Relaxed structures from a DFT study of Hf(OtBu)4 adsorbed on hydroxylated monoclinic HfO2(-111), with 2.3 terminal OH and 2.3 bridging OH per nm²

They can include metastable forms and reference structures, such as a clean host or a free molecule. Learned potentials proposed many of the starting structures, and made any amorphous part.

A slab (C16H52Hf49O108), relaxed in r2SCAN+rVV10 with the first 60 atoms held:
225
Lattice="14.5298 0 0 -5.9445 12.018 0 0 0 35" pbc="T T F"
H 2.377 3.76 5
H 9.642 3.76 5
H -0.596 9.769 5
H 6.669 9.769 5
O 3.038 3.335 5.553
O 10.303 3.335 5.553
O 0.065 9.344 5.553
O 7.33 9.344 5.553
H 4.508 4.306 5.786
H 11.773 4.306 5.786
H 1.536 10.315 5.786
H 8.801 10.315 5.786
O -1.937 4.688 6.192
O 5.328 4.688 6.192
O -4.909 10.697 6.192
O 2.356 10.697 6.192
O 6.383 1.025 6.715
O 13.647 1.025 6.715
O 3.41 7.034 6.715
O 10.675 7.034 6.715
O 0.897 4.344 6.889
O 8.162 4.344 6.889
O -2.075 10.353 6.889
O 5.19 10.353 6.889
O 2.512 0.836 7.306
O 9.777 0.836 7.306
Hf -0.877 3.189 7.261
Hf 6.388 3.189 7.261
O -0.461 6.845 7.306
O 6.804 6.845 7.306
Hf -3.849 9.198 7.261
Hf 3.416 9.198 7.261
Hf 4.537 0.309 7.466
Hf 11.802 0.309 7.466
O 4.497 2.43 7.526
O 11.762 2.43 7.526
Hf 2.509 2.982 7.482
Hf 9.774 2.982 7.482
Hf 1.565 6.318 7.466
Hf 8.83 6.318 7.466
O 1.525 8.439 7.526
O 8.79 8.439 7.526
Hf -0.463 8.991 7.482
Hf 6.802 8.991 7.482
Hf 0.645 0.096 7.785
Hf 7.91 0.096 7.785
Hf -2.327 6.104 7.785
Hf 4.938 6.104 7.785
O 3.116 4.888 8.185
O 10.381 4.888 8.185
O 0.143 10.897 8.185
O 7.408 10.897 8.185
O 0.657 2.218 8.376
O 7.922 2.218 8.376
O -2.315 8.227 8.376
O 4.95 8.227 8.376
O -1.284 4.466 8.727
O 5.981 4.466 8.727
O -4.257 10.475 8.727
O 3.008 10.475 8.727
O 11.86 0.526 9.427
O 1.64 6.523 9.433
O 8.87 6.509 9.426
O 4.604 0.533 9.451
O 2.834 2.786 9.806
O 10.064 2.794 9.796
O -0.161 8.803 9.792
O 7.087 8.79 9.771
O 0.34 0.167 9.933
O -2.644 6.163 9.93
O 4.616 6.15 9.946
O 7.593 0.157 9.957
Hf 2.78 4.919 10.293
Hf 10.029 4.933 10.29
Hf 7.047 10.946 10.284
Hf -0.215 10.972 10.335
Hf 0.936 2.112 10.526
Hf -2.047 8.112 10.531
Hf 5.205 8.108 10.529
Hf 8.187 2.106 10.605
O 0.882 4.234 10.57
O 8.142 4.227 10.636
O -4.06 8.595 10.646
O -2.096 10.236 10.603
O 5.164 10.24 10.592
O -1.072 2.588 10.688
O 6.175 2.581 10.692
Hf -1.123 4.716 10.737
O 3.203 8.59 10.681
Hf -4.102 10.72 10.739
Hf 6.139 4.692 10.761
Hf 3.157 10.729 10.751
Hf 11.566 1.887 10.978
Hf 1.323 7.883 10.973
Hf 8.596 7.898 10.953
Hf 4.326 1.845 11.056
O 6.72 6.645 11.348
O -0.528 6.657 11.325
O 2.442 0.654 11.365
O 9.705 0.66 11.353
O 11.526 4.036 11.499
O 1.277 10.034 11.523
O 8.536 10.049 11.459
O 4.252 4.022 11.568
O 12.704 0.289 11.831
O 9.754 6.308 11.821
O 5.408 0.259 11.932
O 2.458 6.25 11.867
O 5.346 8.369 12.546
O 8.268 2.329 12.636
O 1.13 2.406 12.554
O -1.929 8.332 12.558
O -0.831 4.579 12.901
O -3.876 10.543 12.871
O 3.423 10.598 12.906
O 6.412 4.546 12.976
O 8.254 7.987 13.025
O 11.234 1.94 13.074
O 0.982 7.926 13.067
O 4.002 1.943 13.209
Hf 2.093 0.683 13.455
Hf 9.344 0.726 13.498
Hf -0.834 6.703 13.472
Hf 6.41 6.747 13.458
O 6.85 10.405 13.718
Hf 12.751 0.503 13.789
Hf 4.601 3.849 13.833
Hf 11.844 3.829 13.79
O 9.863 4.407 13.805
Hf 2.544 6.518 13.813
Hf 9.837 6.541 13.773
Hf 1.575 9.826 13.799
Hf 8.83 9.845 13.768
O -0.415 10.359 13.849
O -5.696 11.993 13.949
Hf 5.462 0.439 14.037
Hf 0.68 3.639 14.031
O 2.632 4.38 13.964
O -2.687 5.963 13.951
O 4.568 5.994 13.986
Hf -2.325 9.601 14.043
Hf 4.958 9.667 14.012
O 1.581 11.939 14.064
Hf 7.997 3.74 14.209
O -1.063 2.473 14.388
O 7.981 5.896 14.412
O -4.087 8.48 14.429
O 3.207 8.476 14.394
O -2.407 11.718 14.446
O 6.233 2.433 14.627
O 0.695 5.785 14.553
O 4.976 11.804 14.553
O 9.113 2.098 15.047
O 1.692 2.084 15.102
O -1.238 8.041 15.056
O 6.043 8.174 15.06
H 9.891 2.455 15.529
H -0.399 8.387 15.458
H 6.866 8.574 15.452
H 2.503 2.356 15.554
O 11.397 3.478 15.745
O 1.05 9.28 15.707
O 8.305 9.506 15.717
O 4.5 3.612 15.921
H 12.083 3.018 16.236
H 1.758 8.859 16.2
H 8.976 9.056 16.238
O 5.221 0.614 16.286
O 7.575 4.036 16.32
H 9.145 6.627 16.268
H -0.828 10.075 16.34
H -2.649 10.279 16.314
H 10.028 5.05 16.409
H 2.454 0.394 16.547
H 3.985 4.166 16.514
H 6.735 6.58 16.476
H 2.771 11.315 16.49
H 10.403 0.963 16.82
Hf 6.237 2.418 16.837
C 9.334 5.747 16.886
C -1.712 10.421 16.87
C 8.022 5.054 17.289
C -1.524 11.884 17.27
C 3.067 0.539 17.43
C 6.897 6.064 17.416
O 7.708 1.419 17.593
H 3.186 1.607 17.611
C 2.725 11.238 17.578
H 5.973 5.564 17.7
C 10.125 1.187 17.849
H 9.83 6.111 17.788
H -1.817 9.793 17.755
H 1.802 10.72 17.83
H 3.572 10.642 17.929
H 10.174 2.264 18
C 8.733 0.628 18.167
H 7.134 6.812 18.179
H 2.535 0.11 18.283
H 10.861 0.715 18.504
O 5.339 3.052 18.47
H 0.125 11.257 18.514
H 9.187 3.753 18.57
C 8.298 4.377 18.629
C -0.78 11.852 18.602
H 5.434 0.83 18.941
H 7.463 3.762 18.95
H 2.766 3.267 19.115
H 4.218 5.379 19.122
H 8.469 5.146 19.386
H -1.421 11.395 19.36
C 8.534 0.605 19.683
C 4.834 3.397 19.757
H 7.546 0.224 19.939
H 3.382 1.785 19.864
C 3.407 2.872 19.907
C 4.812 4.917 19.913
H 5.818 5.332 19.879
H 8.63 1.615 20.088
H 3.34 11.988 20.158
H 5.73 1.705 20.791
H 6.734 3.16 20.789
C 5.71 2.793 20.856
H 2.995 3.186 20.867
H 4.365 5.184 20.873
H 5.316 3.066 21.837

A slab (C16H52Hf49O108), relaxed in r2SCAN+rVV10 with the first 60 atoms held:
225
Lattice="14.5298 0 0 -5.9445 12.018 0 0 0 35" pbc="T T F"
H 2.377 3.76 5
H 9.642 3.76 5
H -0.596 9.769 5
H 6.669 9.769 5
O 3.038 3.335 5.553
O 10.303 3.335 5.553
O 0.065 9.344 5.553
O 7.33 9.344 5.553
H 4.508 4.306 5.786
H 11.773 4.306 5.786
H 1.536 10.315 5.786
H 8.801 10.315 5.786
O -1.937 4.688 6.192
O 5.328 4.688 6.192
O -4.909 10.697 6.192
O 2.356 10.697 6.192
O 6.383 1.025 6.715
O 13.647 1.025 6.715
O 3.41 7.034 6.715
O 10.675 7.034 6.715
O 0.897 4.344 6.889
O 8.162 4.344 6.889
O -2.075 10.353 6.889
O 5.19 10.353 6.889
O 2.512 0.836 7.306
O 9.777 0.836 7.306
Hf -0.877 3.189 7.261
Hf 6.388 3.189 7.261
O -0.461 6.845 7.306
O 6.804 6.845 7.306
Hf -3.849 9.198 7.261
Hf 3.416 9.198 7.261
Hf 4.537 0.309 7.466
Hf 11.802 0.309 7.466
O 4.497 2.43 7.526
O 11.762 2.43 7.526
Hf 2.509 2.982 7.482
Hf 9.774 2.982 7.482
Hf 1.565 6.318 7.466
Hf 8.83 6.318 7.466
O 1.525 8.439 7.526
O 8.79 8.439 7.526
Hf -0.463 8.991 7.482
Hf 6.802 8.991 7.482
Hf 0.645 0.096 7.785
Hf 7.91 0.096 7.785
Hf -2.327 6.104 7.785
Hf 4.938 6.104 7.785
O 3.116 4.888 8.185
O 10.381 4.888 8.185
O 0.143 10.897 8.185
O 7.408 10.897 8.185
O 0.657 2.218 8.376
O 7.922 2.218 8.376
O -2.315 8.227 8.376
O 4.95 8.227 8.376
O -1.284 4.466 8.727
O 5.981 4.466 8.727
O -4.257 10.475 8.727
O 3.008 10.475 8.727
O 4.597 0.519 9.432
O 11.853 0.514 9.435
O 1.617 6.516 9.432
O 8.882 6.518 9.431
O 2.808 2.795 9.808
O 10.075 2.791 9.791
O -0.167 8.797 9.783
O 7.096 8.796 9.776
O 7.593 0.16 9.933
O -2.646 6.158 9.939
O 4.623 6.162 9.935
O 0.327 0.157 9.95
Hf 2.763 4.934 10.292
Hf 10.037 4.935 10.295
Hf -0.21 10.944 10.293
Hf 7.058 10.946 10.295
Hf 8.187 2.1 10.544
Hf -2.055 8.108 10.535
Hf 5.215 8.111 10.541
Hf 0.919 2.113 10.616
O 0.881 4.226 10.624
O 8.149 4.229 10.605
O -2.096 10.236 10.603
O 5.175 10.236 10.619
O -1.085 2.584 10.692
O 6.179 2.594 10.682
Hf 6.151 4.724 10.742
O -4.063 8.587 10.657
O 3.21 8.599 10.671
Hf -4.109 10.71 10.737
Hf 3.166 10.73 10.748
Hf -1.119 4.702 10.762
Hf 4.303 1.876 10.982
Hf 11.562 1.871 10.989
Hf 1.332 7.897 10.972
Hf 8.586 7.883 10.976
O 2.44 0.638 11.336
O -0.54 6.654 11.343
O 6.73 6.667 11.346
O 9.695 0.654 11.354
O 4.263 4.042 11.524
O 11.528 4.027 11.517
O 8.535 10.024 11.498
O 1.287 10.051 11.487
O 5.445 0.285 11.848
O 2.489 6.297 11.835
O 9.735 6.295 11.843
O 12.712 0.285 11.854
O 8.305 2.334 12.573
O 5.335 8.333 12.574
O -1.935 8.35 12.561
O 1.052 2.331 12.656
O 6.423 4.607 12.904
O -3.867 10.559 12.891
O 3.429 10.602 12.922
O -0.839 4.579 12.976
O 0.981 7.965 13.046
O 3.944 1.934 13.077
O 11.202 1.92 13.078
O 8.235 7.926 13.078
Hf 2.082 0.654 13.437
Hf 9.375 0.709 13.516
Hf -0.861 6.721 13.466
Hf 6.423 6.721 13.511
Hf 4.564 3.853 13.732
O 9.823 4.377 13.746
O 6.844 10.38 13.744
Hf 5.484 0.492 13.812
Hf 12.759 0.497 13.823
Hf 11.821 3.813 13.793
O 2.567 4.367 13.813
Hf 2.546 6.519 13.789
Hf 9.796 6.498 13.807
Hf 1.576 9.84 13.801
Hf 8.827 9.819 13.8
O -0.406 10.381 13.764
Hf 7.94 3.629 14.04
O -2.723 5.964 13.982
O 4.565 5.961 14.004
Hf -2.31 9.634 14.041
Hf 4.959 9.635 14.033
O -5.691 11.951 14.039
O 1.568 11.984 13.995
Hf 0.664 3.694 14.28
O -1.116 2.448 14.414
O 6.134 2.503 14.398
O -4.084 8.474 14.417
O 3.189 8.473 14.4
O 0.708 5.864 14.468
O -2.31 11.768 14.456
O 7.95 5.793 14.581
O 4.97 11.802 14.577
H 2.829 2.409 14.995
O 1.939 1.997 15.12
O 8.974 2.121 15.096
O -1.23 8.118 15.076
O 6.013 8.129 15.098
H 9.822 2.509 15.478
H -0.411 8.499 15.485
H 6.845 8.513 15.496
O 11.206 3.336 15.69
O 4.035 3.395 15.736
O 8.264 9.4 15.715
O 1.068 9.452 15.733
H -1.154 5.497 15.908
H 4.776 2.863 16.068
H 11.86 2.828 16.18
H 1.742 9.004 16.25
H 8.925 8.962 16.257
H -1.148 10.582 16.331
H 13.982 0.694 16.444
O 0.924 3.892 16.455
H 1.077 6.748 16.47
H 6.426 0.327 16.595
C -1.062 5.239 16.96
O 3.95 1.107 17.142
H -1.738 4.414 17.176
H -2.718 10.628 17.202
Hf 2.534 2.495 17.276
C -1.636 10.731 17.295
H -4.887 11.008 17.263
C 0.364 4.9 17.362
H 2.302 5.85 17.402
C 1.253 6.146 17.358
C 13.577 0.82 17.453
H 4.494 5.796 17.485
H -1.411 6.114 17.514
H 12.73 0.146 17.596
H 13.237 1.853 17.555
H 5.712 4.523 17.585
C 6.152 0.36 17.655
C 4.659 0.101 17.846
H 6.423 1.345 18.039
H -1.262 9.947 17.957
O 1.228 1.427 18.204
C 5.129 5.236 18.173
H 1.036 6.765 18.232
H 0.812 11.622 18.161
C -5.282 11.123 18.274
H 8.432 10.409 18.4
C 0.165 0.534 18.46
O 3.358 3.654 18.594
H 5.822 5.933 18.648
H -0.325 3.439 18.796
C 0.276 4.345 18.784
H -4.496 10.893 18.995
H 1.251 4.126 19.214
C 4.301 4.502 19.228
C 4.295 0.157 19.33
H -0.212 5.089 19.417
H 5.768 2.933 19.492
H 2.91 6.147 19.522
H -2.716 11.987 19.46
H 4.513 1.143 19.733
C -0.319 0.737 19.893
H -1.088 11.431 19.899
H -0.702 1.747 20.039
H 13.416 0.028 20.135
C 5.224 3.656 20.101
C 3.554 5.498 20.114
H 0.51 0.582 20.587
H 5.952 4.291 20.611
H 4.262 6.125 20.66
H 2.937 4.964 20.839
H 4.647 3.118 20.854

A slab (H16Hf48O104), relaxed in r2SCAN+rVV10 with the first 60 atoms held:
168
Lattice="14.5298 0 0 -5.9445 12.018 0 0 0 28" pbc="T T F"
H 2.377 3.76 5
H 9.642 3.76 5
H -0.596 9.769 5
H 6.669 9.769 5
O 3.038 3.335 5.553
O 10.303 3.335 5.553
O 0.065 9.344 5.553
O 7.33 9.344 5.553
H 4.508 4.306 5.786
H 11.773 4.306 5.786
H 1.536 10.315 5.786
H 8.801 10.315 5.786
O -1.937 4.688 6.192
O 5.328 4.688 6.192
O -4.909 10.697 6.192
O 2.356 10.697 6.192
O 6.383 1.025 6.715
O 13.647 1.025 6.715
O 3.41 7.034 6.715
O 10.675 7.034 6.715
O 0.897 4.344 6.889
O 8.162 4.344 6.889
O -2.075 10.353 6.889
O 5.19 10.353 6.889
O 2.512 0.836 7.306
O 9.777 0.836 7.306
Hf -0.877 3.189 7.261
Hf 6.388 3.189 7.261
O -0.461 6.845 7.306
O 6.804 6.845 7.306
Hf -3.849 9.198 7.261
Hf 3.416 9.198 7.261
Hf 4.537 0.309 7.466
Hf 11.802 0.309 7.466
O 4.497 2.43 7.526
O 11.762 2.43 7.526
Hf 2.509 2.982 7.482
Hf 9.774 2.982 7.482
Hf 1.565 6.318 7.466
Hf 8.83 6.318 7.466
O 1.525 8.439 7.526
O 8.79 8.439 7.526
Hf -0.463 8.991 7.482
Hf 6.802 8.991 7.482
Hf 0.645 0.096 7.785
Hf 7.91 0.096 7.785
Hf -2.327 6.104 7.785
Hf 4.938 6.104 7.785
O 3.116 4.888 8.185
O 10.381 4.888 8.185
O 0.143 10.897 8.185
O 7.408 10.897 8.185
O 0.657 2.218 8.376
O 7.922 2.218 8.376
O -2.315 8.227 8.376
O 4.95 8.227 8.376
O -1.284 4.466 8.727
O 5.981 4.466 8.727
O -4.257 10.475 8.727
O 3.008 10.475 8.727
O 4.594 0.52 9.435
O 11.858 0.516 9.433
O 1.619 6.522 9.432
O 8.886 6.524 9.433
O 2.807 2.787 9.788
O 10.072 2.789 9.786
O -0.167 8.798 9.785
O 7.099 8.797 9.785
O 0.33 0.155 9.937
O 7.593 0.156 9.939
O -2.643 6.163 9.937
O 4.621 6.163 9.937
Hf 2.767 4.932 10.293
Hf 10.029 4.935 10.296
Hf -0.21 10.947 10.296
Hf 7.057 10.944 10.295
Hf 0.922 2.098 10.545
Hf 8.187 2.1 10.546
Hf -2.051 8.107 10.545
Hf 5.215 8.108 10.545
O 0.882 4.225 10.617
O 8.145 4.229 10.611
O -2.092 10.235 10.614
O 5.174 10.236 10.613
O -1.083 2.587 10.679
O 6.181 2.588 10.686
Hf -1.127 4.715 10.75
O -4.057 8.595 10.677
O 3.208 8.594 10.679
Hf -4.1 10.721 10.749
Hf 6.138 4.716 10.752
Hf 3.166 10.724 10.751
Hf 4.298 1.882 10.995
Hf 11.563 1.879 10.986
Hf 1.324 7.889 10.98
Hf 8.59 7.888 10.985
O 2.436 0.649 11.355
O 9.703 0.649 11.354
O -0.537 6.659 11.354
O 6.728 6.662 11.353
O 4.256 4.031 11.505
O 11.524 4.03 11.503
O 1.284 10.039 11.5
O 8.549 10.037 11.501
O 12.712 0.288 11.847
O 2.47 6.293 11.841
O 9.738 6.297 11.847
O 5.436 0.289 11.85
O 1.048 2.326 12.579
O 8.334 2.34 12.572
O -1.929 8.335 12.576
O 5.341 8.341 12.575
O -0.856 4.591 12.924
O 6.409 4.604 12.927
O -3.833 10.597 12.92
O 3.435 10.599 12.921
O 3.927 1.931 13.101
O 11.216 1.928 13.085
O 0.972 7.936 13.078
O 8.237 7.938 13.083
Hf 2.124 0.693 13.504
Hf 9.386 0.706 13.511
Hf -0.852 6.716 13.512
Hf 6.416 6.717 13.513
O 9.827 4.378 13.746
O -0.413 10.379 13.74
O 6.852 10.387 13.742
Hf 5.5 0.494 13.815
Hf 12.768 0.494 13.81
Hf 4.57 3.827 13.819
Hf 11.816 3.828 13.808
O 2.561 4.379 13.77
Hf 2.53 6.508 13.798
Hf 9.796 6.503 13.811
Hf 1.577 9.837 13.802
Hf 8.842 9.835 13.806
Hf 0.671 3.629 14.029
Hf 7.937 3.626 14.04
O -2.712 5.968 14.002
O 4.547 5.977 13.994
Hf -2.3 9.634 14.039
Hf 4.964 9.637 14.035
O -5.686 11.977 14.002
O 1.58 11.974 13.993
O 6.166 2.444 14.332
O -1.101 2.471 14.41
O -4.082 8.478 14.406
O 3.183 8.478 14.403
O 0.686 5.797 14.575
O 7.955 5.795 14.573
O -2.294 11.791 14.572
O 4.979 11.802 14.571
O 1.741 2.119 15.111
O 8.998 2.124 15.099
O -1.236 8.134 15.1
O 6.025 8.137 15.102
H 2.567 2.439 15.525
H 9.82 2.509 15.505
H -0.412 8.522 15.5
H 6.848 8.523 15.504
O 11.272 3.459 15.732
O 1.03 9.47 15.727
O 8.296 9.474 15.731
O 4.234 3.579 15.787
H 11.928 3.028 16.285
H 3.754 4.218 16.318
H 1.69 9.046 16.282
H 8.952 9.043 16.285

The free adsorbate (C16H36HfO4), relaxed in r2SCAN+rVV10:
57
C16H36HfO4
Hf -0.085 0.074 -0.361
C -1.752 -2.966 -2.758
C -2.149 -2.11 -1.561
C -2.122 -2.935 -0.277
C -3.528 -1.49 -1.77
O -1.208 -1.059 -1.446
H -1.736 -2.357 -3.663
H -0.754 -3.381 -2.606
H -2.454 -3.79 -2.902
H -1.122 -3.343 -0.115
H -2.831 -3.765 -0.321
H -2.383 -2.306 0.578
H -4.293 -2.261 -1.877
H -3.527 -0.872 -2.668
H -3.786 -0.859 -0.917
C -0.789 0.544 3.465
C -1.621 1.184 2.357
C -1.55 2.706 2.438
C -3.069 0.71 2.424
O -1.086 0.785 1.112
H 0.25 0.867 3.387
H -1.168 0.821 4.45
H -0.817 -0.544 3.373
H -1.959 3.067 3.383
H -0.513 3.038 2.36
H -2.118 3.151 1.619
H -3.643 1.141 1.602
H -3.112 -0.378 2.342
H -3.535 1.005 3.367
C 2.409 -2.288 2.009
C 2.499 -1.773 0.576
C 3.762 -0.94 0.378
C 2.455 -2.93 -0.418
O 1.382 -0.942 0.34
H 3.256 -2.934 2.247
H 2.403 -1.45 2.708
H 1.488 -2.857 2.145
H 3.768 -0.099 1.072
H 3.796 -0.549 -0.641
H 4.658 -1.54 0.549
H 3.303 -3.603 -0.275
H 1.534 -3.501 -0.288
H 2.483 -2.548 -1.44
C 0.126 3.831 -1.715
C 1.205 2.754 -1.663
C 2.15 2.998 -0.488
C 1.981 2.699 -2.974
O 0.57 1.503 -1.48
H 0.565 4.82 -1.863
H -0.563 3.629 -2.536
H -0.44 3.837 -0.781
H 2.672 3.952 -0.59
H 2.893 2.2 -0.433
H 1.587 3.014 0.448
H 2.482 3.648 -3.173
H 1.302 2.482 -3.8
H 2.733 1.91 -2.931
